Relaxed structures from a DFT study of Cd on In's site in In2O3 (Ia-3)

They can include metastable forms and reference structures, such as a clean host or a free molecule. Learned potentials proposed many of the starting structures, and made any amorphous part.

A periodic cell (CdIn63O96, net moment 1 μB), relaxed in HSE06:
160
Lattice="-10.1395 0 10.1395 -10.1395 0 -10.1395 0 -10.1395 -10.1395" pbc="T T T"
O -8.949 -9.022 -16.778
O -11.707 -8.947 -16.326
In -10.142 -7.605 -15.555
In -7.606 -9.794 -15.21
O -13.646 -8.947 -14.097
O -9.018 -8.572 -14.02
O -11.257 -6.641 -14.023
O -6.258 -9.024 -13.644
In -14.857 -10.137 -12.665
In -9.796 -10.136 -12.68
In -12.675 -7.605 -12.68
In -7.603 -7.602 -12.679
In -10.49 -5.07 -12.674
O -11.331 -9.022 -11.733
O -8.947 -6.183 -11.708
O -8.572 -8.94 -11.26
O -14.097 -8.568 -11.336
O -3.953 -8.575 -11.34
O -6.184 -6.635 -11.336
O -11.715 -6.25 -11.274
O -11.257 -3.499 -11.326
In -10.149 -7.593 -10.493
In -12.665 -9.772 -10.132
In -2.534 -9.796 -10.141
In -7.606 -5.41 -10.145
In -12.679 -4.724 -10.141
In -15.213 -7.605 -9.793
In -5.062 -7.601 -9.803
In -10.142 -2.535 -9.794
O -16.788 -8.943 -9.025
O -6.63 -8.942 -9.027
O -11.326 -8.49 -9.01
O -13.659 -6.251 -9.028
O -3.502 -6.264 -9.025
O -8.577 -3.877 -9.025
O -11.707 -1.193 -9.023
O -1.116 -8.572 -8.945
O -9.015 -6.636 -8.947
O -14.099 -3.494 -8.943
O -14.034 -9.021 -8.569
O -3.877 -9.025 -8.576
O -16.411 -6.181 -8.571
O -6.256 -6.179 -8.581
O -11.338 -3.957 -8.571
O -8.949 -1.117 -8.571
In -17.749 -7.602 -7.605
In -12.669 -7.604 -7.619
In -7.586 -7.587 -7.617
In -2.535 -7.606 -7.605
In -14.863 -5.073 -7.606
In -9.799 -5.074 -7.61
In -4.723 -5.067 -7.603
In -12.675 -2.534 -7.605
In -7.609 -2.537 -7.605
In -10.485 0 -7.605
O -8.912 -9.011 -6.623
O -11.33 -6.183 -6.63
O -1.199 -6.183 -6.638
O -16.395 -3.961 -6.629
O -6.272 -3.958 -6.638
O -14.016 -1.115 -6.633
O -16.33 -8.571 -6.264
O -6.193 -8.575 -6.262
O -14.087 -6.639 -6.267
O -3.959 -6.646 -6.267
O -9.029 -3.514 -6.263
O -11.255 -1.568 -6.265
O -11.691 -8.937 -6.172
O -18.716 -6.263 -6.184
O -8.57 -6.275 -6.186
O -13.641 -3.876 -6.184
O -3.519 -3.889 -6.181
O -6.648 -1.196 -6.184
In -10.14 -7.597 -5.406
In -15.201 -2.538 -5.407
In -5.074 -2.535 -5.416
In -12.675 -5.415 -5.071
In -2.539 -5.416 -5.068
In -17.745 -4.729 -5.064
In -7.605 -4.727 -5.07
In -12.673 -0.344 -5.068
In -7.587 -9.811 -5.046
In -15.204 -7.609 -4.731
In -5.07 -7.605 -4.724
In -10.142 -2.538 -4.727
O -13.631 -8.951 -3.968
O -16.771 -6.265 -3.956
O -6.64 -6.266 -3.954
O -11.708 -3.877 -3.953
O -8.575 -1.195 -3.953
O -9.019 -8.577 -3.881
O -11.253 -6.636 -3.872
O -1.576 -3.89 -3.936
O -16.323 -3.505 -3.874
O -6.188 -3.505 -3.877
O -14.093 -1.566 -3.869
O -3.957 -1.572 -3.873
O -6.26 -9.024 -3.497
O -14.014 -6.189 -3.505
O -3.882 -6.187 -3.505
O -19.086 -3.957 -3.501
O -8.947 -3.956 -3.504
O -11.332 -1.12 -3.507
In -12.672 -7.608 -2.539
In -7.605 -7.604 -2.532
In -15.549 -5.07 -2.535
In -10.485 -5.07 -2.535
In -5.415 -5.07 -2.535
In -17.742 -2.537 -2.531
In -12.673 -2.531 -2.532
In -7.605 -2.536 -2.538
In -2.536 -2.535 -2.53
In -4.718 -0.003 -2.545
O -11.332 -9.02 -1.563
O -8.947 -6.184 -1.566
O -14.014 -3.951 -1.565
O -3.881 -3.953 -1.564
O -16.397 -1.115 -1.565
O -6.26 -1.116 -1.573
O -6.188 -6.634 -1.193
O -11.253 -3.504 -1.199
O -19.158 -1.568 -1.189
O -9.018 -1.562 -1.189
O -8.575 -8.945 -1.117
O -11.708 -6.262 -1.117
O -16.771 -3.875 -1.114
O -6.64 -3.874 -1.116
O -13.631 -1.189 -1.102
O -3.507 -1.192 -1.112
In -10.142 -7.601 -0.343
In -15.204 -2.531 -0.339
In -5.07 -2.535 -0.346
In -7.605 -5.413 0
In -12.675 -4.726 0.001
In -17.745 -0.346 0.001
In -7.587 -0.329 -0.024
In -10.141 -2.543 0.335
O -8.571 -3.864 1.116
O -11.692 -1.203 1.101
O -9.029 -6.626 1.194
O -14.087 -3.5 1.197
O -16.33 -1.569 1.193
O -6.194 -1.565 1.192
O -11.331 -3.957 1.559
O -8.913 -1.13 1.553
In -9.799 -5.066 2.54
In -7.585 -2.553 2.547
In -12.669 -2.536 2.549
In -15.561 0 2.535
Cd -10.437 0 2.535
In -5.413 0 2.535
O -14.034 -1.119 3.499
O -9.014 -3.504 3.877
O -11.326 -1.65 3.939
O -6.63 -1.198 3.957
In -12.665 -0.368 5.062
In -10.149 -2.546 5.423
O -8.572 -1.2 6.19
O -11.331 -1.117 6.663
In -9.796 -0.004 7.61

A periodic cell (CdIn63O96, charge -1), relaxed in HSE06:
160
Lattice="-10.1395 0 10.1395 -10.1395 0 -10.1395 0 -10.1395 -10.1395" pbc="T T T"
O -8.95 -9.026 -16.775
O -11.707 -8.946 -16.324
In -10.141 -7.604 -15.554
In -7.607 -9.794 -15.209
O -13.643 -8.947 -14.095
O -9.024 -8.571 -14.017
O -11.257 -6.639 -14.021
O -6.271 -9.024 -13.639
In -14.866 -10.138 -12.675
In -12.673 -7.608 -12.675
In -7.609 -7.606 -12.67
In -10.488 -5.07 -12.674
O -11.332 -9.026 -11.732
O -8.949 -6.185 -11.705
O -8.573 -8.945 -11.253
O -14.095 -8.573 -11.335
O -3.957 -8.571 -11.329
O -6.186 -6.635 -11.332
O -11.712 -6.253 -11.272
O -11.256 -3.501 -11.328
In -10.15 -7.603 -10.48
In -12.666 -9.798 -10.129
In -2.537 -9.793 -10.139
In -7.606 -5.416 -10.136
In -12.674 -4.731 -10.137
In -15.204 -7.609 -9.791
In -5.071 -7.605 -9.792
In -10.141 -2.535 -9.795
O -16.786 -8.947 -9.023
O -6.628 -8.944 -9.027
O -11.336 -8.498 -9.006
O -13.653 -6.258 -9.02
O -3.504 -6.266 -9.025
O -8.572 -3.873 -9.026
O -11.708 -1.193 -9.026
O -1.115 -8.574 -8.942
O -9.017 -6.633 -8.945
O -14.086 -3.507 -8.946
O -14.038 -9.025 -8.569
O -3.867 -9.024 -8.572
O -16.406 -6.19 -8.571
O -6.261 -6.183 -8.57
O -11.33 -3.952 -8.574
O -8.95 -1.114 -8.573
In -17.747 -7.607 -7.605
In -12.669 -7.618 -7.593
In -7.597 -7.603 -7.592
In -2.534 -7.602 -7.604
In -14.863 -5.074 -7.605
In -9.793 -5.071 -7.601
In -4.724 -5.066 -7.604
In -12.674 -2.538 -7.605
In -7.607 -2.533 -7.605
In -10.487 0 -7.605
O -8.882 -8.968 -6.581
O -11.333 -6.165 -6.632
O -1.19 -6.187 -6.636
O -16.401 -3.957 -6.64
O -6.266 -3.95 -6.638
O -14.007 -1.116 -6.637
O -16.331 -8.57 -6.259
O -6.141 -8.573 -6.267
O -14.102 -6.63 -6.26
O -3.947 -6.633 -6.263
O -9.026 -3.49 -6.266
O -11.254 -1.566 -6.268
O -18.711 -6.267 -6.184
O -8.571 -6.238 -6.182
O -13.643 -3.874 -6.184
O -3.513 -3.881 -6.189
O -6.646 -1.192 -6.187
O -11.749 -8.881 -6.108
In -10.139 -7.615 -5.414
In -15.21 -2.534 -5.418
In -5.065 -2.531 -5.419
In -7.602 -9.79 -5.072
In -12.67 -5.417 -5.073
In -2.535 -5.409 -5.072
In -17.746 -4.723 -5.073
In -7.604 -4.719 -5.07
In -12.676 -0.346 -5.07
In -15.208 -7.607 -4.723
In -5.064 -7.603 -4.724
In -10.142 -2.535 -4.727
O -16.779 -6.263 -3.952
O -6.634 -6.262 -3.952
O -11.709 -3.871 -3.959
O -8.575 -1.194 -3.965
O -13.659 -8.952 -3.937
O -11.252 -6.627 -3.868
O -1.573 -3.887 -3.938
O -16.326 -3.505 -3.878
O -6.184 -3.5 -3.878
O -14.096 -1.569 -3.88
O -3.956 -1.567 -3.874
O -9.031 -8.567 -3.845
O -6.265 -9.022 -3.503
O -14.016 -6.184 -3.502
O -3.876 -6.186 -3.503
O -19.089 -3.955 -3.504
O -8.946 -3.956 -3.506
O -11.336 -1.117 -3.511
In -9.795 -10.138 -2.533
In -12.673 -7.607 -2.539
In -7.607 -7.605 -2.532
In -15.555 -5.07 -2.535
In -10.485 -5.07 -2.535
In -5.414 -5.07 -2.535
In -17.748 -2.534 -2.54
In -12.673 -2.532 -2.531
In -7.607 -2.535 -2.538
In -2.534 -2.531 -2.535
In -9.795 -0.001 -2.537
In -4.727 -0.002 -2.535
O -11.336 -9.022 -1.56
O -8.946 -6.184 -1.563
O -14.015 -3.955 -1.568
O -3.876 -3.954 -1.567
O -16.41 -1.115 -1.57
O -6.264 -1.117 -1.568
O -6.184 -6.64 -1.192
O -11.251 -3.512 -1.203
O -19.163 -1.568 -1.192
O -9.031 -1.572 -1.225
O -8.575 -8.946 -1.105
O -11.709 -6.268 -1.112
O -16.778 -3.876 -1.118
O -6.634 -3.878 -1.118
O -13.658 -1.188 -1.133
O -3.503 -1.193 -1.114
In -10.142 -7.605 -0.343
In -15.208 -2.533 -0.347
In -5.064 -2.536 -0.346
In -7.604 -5.42 0
In -12.67 -4.723 0.003
In -7.602 -0.35 0.002
In -17.747 -0.346 0
In -10.139 -2.524 0.344
O -11.749 -1.258 1.038
O -8.571 -3.902 1.112
O -9.026 -6.65 1.197
O -14.103 -3.509 1.191
O -16.331 -1.569 1.189
O -6.141 -1.566 1.197
O -8.882 -1.172 1.511
O -11.333 -3.974 1.562
In -9.793 -5.069 2.531
In -12.669 -2.522 2.523
In -7.597 -2.537 2.521
In -15.561 0 2.535
Cd -10.462 0 2.535
In -5.406 0 2.535
O -14.037 -1.114 3.499
O -9.017 -3.507 3.875
O -11.336 -1.641 3.935
O -6.628 -1.196 3.956
In -12.666 -0.341 5.059
In -10.15 -2.536 5.41
O -8.573 -1.195 6.183
O -11.332 -1.114 6.662

A periodic cell (CdIn63O96, net moment 1 μB), relaxed in DD-r2SCAN (23.2% exact exchange):
160
Lattice="-10.079 0 10.079 -10.079 0 -10.079 0 -10.079 -10.079" pbc="T T T"
O -8.893 -8.971 -16.677
O -11.637 -8.891 -16.225
In -10.081 -7.559 -15.461
In -7.56 -9.737 -15.119
O -13.564 -8.892 -14.015
O -8.968 -8.52 -13.933
O -11.187 -6.601 -13.936
O -6.223 -8.973 -13.562
In -14.768 -10.076 -12.588
In -9.738 -10.076 -12.603
In -12.6 -7.559 -12.603
In -7.557 -7.556 -12.603
In -10.427 -5.04 -12.598
O -11.265 -8.972 -11.662
O -8.891 -6.143 -11.638
O -14.014 -8.516 -11.269
O -3.931 -8.523 -11.274
O -6.143 -6.596 -11.271
O -11.186 -3.478 -11.261
O -8.52 -8.884 -11.189
O -11.645 -6.215 -11.203
In -10.088 -7.548 -10.429
In -12.589 -9.716 -10.07
In -2.518 -9.738 -10.08
In -7.56 -5.377 -10.085
In -12.603 -4.697 -10.08
In -15.122 -7.559 -9.735
In -5.03 -7.555 -9.745
In -10.081 -2.52 -9.736
O -16.688 -8.887 -8.974
O -6.589 -8.886 -8.975
O -11.256 -8.438 -8.952
O -13.577 -6.216 -8.976
O -3.48 -6.229 -8.973
O -8.525 -3.852 -8.974
O -11.637 -1.188 -8.972
O -1.105 -8.521 -8.889
O -8.963 -6.597 -8.891
O -14.017 -3.473 -8.886
O -13.948 -8.971 -8.516
O -3.851 -8.974 -8.524
O -16.316 -6.141 -8.519
O -6.219 -6.138 -8.53
O -11.272 -3.936 -8.52
O -8.893 -1.108 -8.519
In -17.643 -7.556 -7.559
In -12.594 -7.56 -7.57
In -2.519 -7.56 -7.559
In -7.538 -7.54 -7.573
In -14.774 -5.043 -7.56
In -9.741 -5.045 -7.565
In -4.695 -5.036 -7.558
In -12.598 -2.519 -7.559
In -7.564 -2.523 -7.559
In -10.421 0 -7.559
O -8.854 -8.965 -6.588
O -11.265 -6.143 -6.589
O -1.193 -6.143 -6.598
O -16.298 -3.941 -6.588
O -6.237 -3.938 -6.599
O -13.929 -1.105 -6.594
O -16.23 -8.519 -6.228
O -6.155 -8.524 -6.226
O -14.006 -6.6 -6.23
O -3.938 -6.606 -6.231
O -8.978 -3.495 -6.228
O -11.184 -1.558 -6.229
O -11.62 -8.882 -6.132
O -18.604 -6.227 -6.144
O -8.518 -6.244 -6.146
O -13.558 -3.85 -6.144
O -3.498 -3.863 -6.142
O -6.609 -1.192 -6.144
In -10.081 -7.552 -5.373
In -15.109 -2.524 -5.373
In -5.043 -2.52 -5.383
In -7.539 -9.755 -5.014
In -12.598 -5.381 -5.039
In -2.524 -5.382 -5.038
In -17.639 -4.701 -5.033
In -7.56 -4.7 -5.039
In -12.597 -0.341 -5.037
In -15.113 -7.564 -4.702
In -5.04 -7.559 -4.696
In -10.081 -2.523 -4.699
O -13.549 -8.895 -3.946
O -8.966 -8.527 -3.859
O -16.671 -6.229 -3.935
O -6.601 -6.231 -3.933
O -11.638 -3.852 -3.932
O -1.566 -3.864 -3.915
O -6.148 -3.485 -3.851
O -8.523 -1.19 -3.93
O -11.182 -6.596 -3.845
O -16.223 -3.483 -3.847
O -14.011 -1.556 -3.844
O -3.936 -1.563 -3.848
O -6.223 -8.973 -3.474
O -13.927 -6.149 -3.483
O -3.856 -6.147 -3.484
O -18.97 -3.936 -3.479
O -8.891 -3.935 -3.482
O -11.266 -1.111 -3.485
In -12.596 -7.563 -2.523
In -7.559 -7.558 -2.517
In -15.455 -5.04 -2.519
In -10.422 -5.039 -2.519
In -5.382 -5.039 -2.519
In -17.636 -2.523 -2.515
In -12.596 -2.516 -2.516
In -7.56 -2.521 -2.522
In -2.521 -2.52 -2.515
In -4.69 -0.003 -2.529
O -11.266 -8.968 -1.554
O -8.891 -6.144 -1.557
O -13.927 -3.93 -1.556
O -3.856 -3.932 -1.555
O -16.302 -1.106 -1.556
O -6.223 -1.106 -1.564
O -6.148 -6.594 -1.188
O -11.182 -3.482 -1.194
O -19.047 -1.558 -1.184
O -8.966 -1.552 -1.18
O -8.523 -8.889 -1.109
O -11.638 -6.227 -1.107
O -16.67 -3.85 -1.104
O -6.6 -3.848 -1.105
O -13.55 -1.184 -1.093
O -3.485 -1.188 -1.102
In -10.08 -7.556 -0.34
In -15.113 -2.515 -0.336
In -5.04 -2.52 -0.343
In -7.56 -5.378 0.001
In -12.599 -4.698 0.001
In -17.639 -0.342 0.001
In -7.539 -0.324 -0.024
In -10.083 -2.526 0.334
O -8.519 -3.835 1.107
O -11.621 -1.197 1.093
O -8.978 -6.585 1.189
O -14.006 -3.479 1.192
O -16.23 -1.559 1.189
O -6.155 -1.555 1.187
O -8.856 -1.114 1.55
O -11.265 -3.936 1.551
In -9.741 -5.034 2.526
In -12.595 -2.519 2.531
In -7.538 -2.538 2.534
In -15.469 0 2.52
Cd -10.378 0 2.521
In -5.379 0 2.52
O -13.948 -1.108 3.478
O -8.962 -3.482 3.852
O -11.256 -1.641 3.913
O -6.589 -1.193 3.937
In -12.589 -0.363 5.031
In -10.088 -2.531 5.39
O -8.52 -1.195 6.151
O -11.266 -1.107 6.623
In -9.738 -0.003 7.564

A periodic cell (CdIn63O96, charge -1), relaxed in DD-r2SCAN (23.2% exact exchange):
160
Lattice="-10.079 0 10.079 -10.079 0 -10.079 0 -10.079 -10.079" pbc="T T T"
O -8.894 -8.974 -16.675
O -11.637 -8.891 -16.223
In -10.08 -7.559 -15.46
In -7.561 -9.736 -15.118
O -13.561 -8.891 -14.014
O -8.973 -8.52 -13.931
O -11.186 -6.599 -13.935
O -6.236 -8.974 -13.557
In -14.778 -10.077 -12.599
In -12.598 -7.562 -12.598
In -7.562 -7.56 -12.594
In -10.424 -5.039 -12.598
O -11.267 -8.974 -11.661
O -8.893 -6.145 -11.635
O -14.014 -8.52 -11.269
O -3.935 -8.52 -11.264
O -6.145 -6.595 -11.266
O -11.186 -3.48 -11.262
O -8.521 -8.889 -11.183
O -11.642 -6.218 -11.201
In -10.089 -7.558 -10.417
In -12.591 -9.739 -10.068
In -2.521 -9.736 -10.078
In -7.56 -5.383 -10.076
In -12.598 -4.704 -10.076
In -15.114 -7.563 -9.732
In -5.039 -7.56 -9.734
In -10.08 -2.52 -9.737
O -16.686 -8.891 -8.971
O -6.589 -8.888 -8.976
O -13.571 -6.223 -8.968
O -3.482 -6.23 -8.974
O -8.521 -3.848 -8.974
O -11.638 -1.188 -8.974
O -1.105 -8.523 -8.886
O -11.267 -8.446 -8.949
O -8.966 -6.594 -8.89
O -14.005 -3.486 -8.89
O -13.952 -8.974 -8.517
O -3.842 -8.973 -8.52
O -16.31 -6.15 -8.519
O -6.226 -6.143 -8.518
O -11.264 -3.931 -8.522
O -8.894 -1.105 -8.521
In -17.641 -7.561 -7.558
In -2.519 -7.556 -7.558
In -14.775 -5.043 -7.559
In -9.735 -5.041 -7.556
In -4.696 -5.036 -7.558
In -12.598 -2.523 -7.559
In -7.562 -2.518 -7.559
In -10.423 0 -7.559
In -12.595 -7.572 -7.547
In -7.552 -7.558 -7.547
O -11.268 -6.126 -6.593
O -1.185 -6.148 -6.596
O -16.305 -3.936 -6.599
O -6.231 -3.929 -6.598
O -13.921 -1.106 -6.597
O -8.828 -8.918 -6.543
O -16.231 -8.519 -6.223
O -6.102 -8.522 -6.232
O -14.022 -6.591 -6.224
O -3.926 -6.593 -6.227
O -8.975 -3.47 -6.231
O -11.184 -1.557 -6.232
O -11.681 -8.825 -6.067
O -18.599 -6.231 -6.143
O -8.519 -6.203 -6.142
O -3.492 -3.856 -6.149
O -13.561 -3.849 -6.144
O -6.607 -1.188 -6.146
In -10.078 -7.57 -5.382
In -15.118 -2.519 -5.384
In -5.035 -2.516 -5.385
In -7.557 -9.732 -5.041
In -12.594 -5.384 -5.042
In -2.519 -5.375 -5.042
In -17.639 -4.696 -5.042
In -7.558 -4.692 -5.039
In -12.6 -0.343 -5.039
In -15.116 -7.562 -4.695
In -5.034 -7.557 -4.697
In -10.081 -2.52 -4.699
O -13.577 -8.897 -3.915
O -16.678 -6.228 -3.931
O -6.595 -6.227 -3.931
O -1.563 -3.861 -3.917
O -11.64 -3.846 -3.937
O -16.225 -3.484 -3.851
O -6.144 -3.479 -3.852
O -14.014 -1.559 -3.854
O -8.523 -1.189 -3.943
O -8.979 -8.515 -3.82
O -11.181 -6.588 -3.843
O -3.935 -1.559 -3.848
O -6.229 -8.971 -3.481
O -13.929 -6.145 -3.48
O -3.851 -6.145 -3.481
O -18.972 -3.934 -3.482
O -8.89 -3.935 -3.484
O -11.27 -1.107 -3.489
In -9.737 -10.078 -2.518
In -12.596 -7.563 -2.524
In -7.561 -7.559 -2.517
In -15.46 -5.039 -2.519
In -10.421 -5.039 -2.519
In -5.381 -5.039 -2.519
In -17.641 -2.519 -2.523
In -12.596 -2.516 -2.515
In -7.561 -2.52 -2.522
In -2.519 -2.517 -2.519
In -9.737 -0.001 -2.521
In -4.699 -0.002 -2.519
O -8.89 -6.144 -1.554
O -13.929 -3.934 -1.558
O -3.85 -3.934 -1.557
O -16.314 -1.105 -1.561
O -6.229 -1.108 -1.557
O -11.269 -8.972 -1.55
O -6.144 -6.6 -1.187
O -11.18 -3.49 -1.196
O -19.052 -1.559 -1.187
O -8.979 -1.563 -1.218
O -8.523 -8.89 -1.095
O -11.639 -6.233 -1.102
O -16.677 -3.851 -1.108
O -6.594 -3.852 -1.107
O -13.577 -1.182 -1.123
O -3.482 -1.188 -1.103
In -10.081 -7.559 -0.34
In -15.116 -2.517 -0.344
In -5.033 -2.522 -0.342
In -7.558 -5.387 0.001
In -12.594 -4.695 0.003
In -17.64 -0.343 0
In -7.557 -0.347 0.003
In -10.078 -2.509 0.343
O -11.681 -1.254 1.028
O -8.519 -3.876 1.104
O -8.975 -6.61 1.193
O -14.022 -3.488 1.186
O -16.231 -1.56 1.184
O -6.103 -1.557 1.193
O -8.828 -1.162 1.505
O -11.268 -3.953 1.554
In -9.735 -5.038 2.518
In -12.595 -2.507 2.509
In -7.552 -2.521 2.509
In -15.468 0 2.52
Cd -10.402 0 2.52
In -5.374 0 2.52
O -13.952 -1.105 3.479
O -8.965 -3.486 3.851
O -11.266 -1.633 3.91
O -6.588 -1.191 3.937
In -12.59 -0.339 5.03
In -10.089 -2.52 5.378
O -8.521 -1.19 6.144
O -11.267 -1.105 6.623

A periodic cell (CdIn63O96, charge -1), relaxed in r2SCAN:
160
Lattice="-10.1569 0 10.1569 -10.1569 0 -10.1569 0 -10.1569 -10.1569" pbc="T T T"
O -8.964 -9.042 -16.805
O -11.729 -8.961 -16.35
In -10.158 -7.618 -15.58
In -7.62 -9.811 -15.234
O -13.665 -8.961 -14.121
O -9.041 -8.584 -14.04
O -11.274 -6.651 -14.044
O -6.282 -9.041 -13.661
In -14.892 -10.155 -12.696
In -12.695 -7.621 -12.696
In -7.621 -7.619 -12.691
In -10.506 -5.078 -12.696
O -11.352 -9.042 -11.751
O -8.963 -6.194 -11.726
O -14.121 -8.585 -11.355
O -6.195 -6.648 -11.352
O -8.586 -8.96 -11.27
O -3.964 -8.585 -11.349
O -11.733 -6.265 -11.289
O -11.274 -3.506 -11.348
In -10.167 -7.617 -10.497
In -2.541 -9.81 -10.156
In -7.619 -5.425 -10.153
In -12.696 -4.74 -10.154
In -12.687 -9.814 -10.146
In -15.23 -7.622 -9.807
In -5.079 -7.618 -9.808
In -10.158 -2.539 -9.811
O -16.816 -8.961 -9.039
O -6.641 -8.958 -9.043
O -1.115 -8.587 -8.956
O -11.353 -8.513 -9.017
O -9.034 -6.646 -8.959
O -13.674 -6.27 -9.036
O -3.508 -6.277 -9.041
O -8.585 -3.879 -9.042
O -14.112 -3.511 -8.96
O -11.729 -1.196 -9.042
O -14.06 -9.042 -8.582
O -3.873 -9.04 -8.585
O -16.435 -6.199 -8.584
O -6.273 -6.193 -8.583
O -11.35 -3.96 -8.587
O -8.964 -1.115 -8.586
In -17.777 -7.619 -7.617
In -12.692 -7.631 -7.605
In -7.611 -7.617 -7.605
In -2.538 -7.615 -7.617
In -14.889 -5.082 -7.618
In -9.81 -5.079 -7.614
In -4.732 -5.075 -7.617
In -12.695 -2.542 -7.618
In -7.62 -2.538 -7.617
In -10.505 0 -7.617
O -16.43 -3.964 -6.652
O -6.278 -3.958 -6.651
O -8.9 -8.987 -6.597
O -11.354 -6.175 -6.646
O -1.193 -6.197 -6.648
O -14.03 -1.117 -6.65
O -16.358 -8.584 -6.27
O -6.152 -8.587 -6.278
O -14.128 -6.643 -6.271
O -3.955 -6.646 -6.274
O -9.043 -3.495 -6.277
O -11.272 -1.57 -6.278
O -18.742 -6.278 -6.192
O -8.584 -6.25 -6.191
O -13.664 -3.88 -6.193
O -3.517 -3.887 -6.198
O -6.659 -1.195 -6.195
O -11.77 -8.896 -6.118
In -10.156 -7.629 -5.424
In -15.236 -2.538 -5.426
In -5.073 -2.535 -5.427
In -7.616 -9.806 -5.081
In -12.691 -5.427 -5.081
In -2.539 -5.418 -5.08
In -17.776 -4.731 -5.081
In -7.617 -4.727 -5.078
In -12.698 -0.347 -5.078
In -15.234 -7.62 -4.73
In -5.073 -7.616 -4.732
In -10.159 -2.539 -4.734
O -16.808 -6.275 -3.96
O -6.647 -6.273 -3.96
O -11.731 -3.877 -3.965
O -8.588 -1.197 -3.971
O -13.68 -8.967 -3.944
O -9.047 -8.581 -3.852
O -11.269 -6.641 -3.874
O -1.577 -3.892 -3.946
O -16.352 -3.509 -3.883
O -6.194 -3.505 -3.883
O -14.121 -1.572 -3.885
O -3.964 -1.572 -3.879
O -6.276 -9.039 -3.507
O -14.038 -6.194 -3.506
O -3.882 -6.195 -3.507
O -19.12 -3.963 -3.508
O -8.96 -3.964 -3.51
O -11.355 -1.118 -3.514
In -9.812 -10.156 -2.537
In -12.694 -7.621 -2.543
In -7.619 -7.618 -2.536
In -15.581 -5.078 -2.539
In -10.503 -5.078 -2.539
In -5.423 -5.078 -2.539
In -17.778 -2.538 -2.543
In -12.694 -2.536 -2.534
In -7.619 -2.539 -2.541
In -2.538 -2.536 -2.539
In -9.811 -0.001 -2.54
In -4.735 -0.002 -2.538
O -11.355 -9.04 -1.564
O -8.96 -6.194 -1.567
O -14.038 -3.963 -1.571
O -3.881 -3.962 -1.57
O -16.439 -1.116 -1.574
O -6.276 -1.118 -1.571
O -6.193 -6.652 -1.195
O -11.268 -3.516 -1.203
O -19.198 -1.572 -1.195
O -9.047 -1.576 -1.225
O -8.587 -8.96 -1.106
O -11.731 -6.28 -1.112
O -16.808 -3.882 -1.118
O -6.647 -3.883 -1.118
O -13.68 -1.19 -1.132
O -3.507 -1.196 -1.113
In -10.159 -7.618 -0.343
In -15.233 -2.537 -0.347
In -5.072 -2.541 -0.345
In -7.617 -5.43 0.001
In -12.691 -4.731 0.003
In -7.616 -0.351 0.003
In -17.777 -0.347 0
In -10.156 -2.528 0.347
O -11.771 -1.261 1.04
O -8.584 -3.907 1.114
O -9.043 -6.662 1.2
O -14.128 -3.514 1.194
O -16.358 -1.573 1.192
O -6.152 -1.57 1.201
O -8.9 -1.17 1.52
O -11.354 -3.981 1.568
In -9.81 -5.078 2.537
In -12.692 -2.526 2.528
In -7.611 -2.54 2.528
In -15.588 0 2.54
Cd -10.484 0 2.54
In -5.416 0 2.54
O -14.06 -1.115 3.504
O -9.034 -3.511 3.882
O -11.353 -1.643 3.939
O -6.641 -1.198 3.965
In -12.687 -0.342 5.069
In -10.167 -2.54 5.42
O -8.586 -1.197 6.193
O -11.352 -1.115 6.674
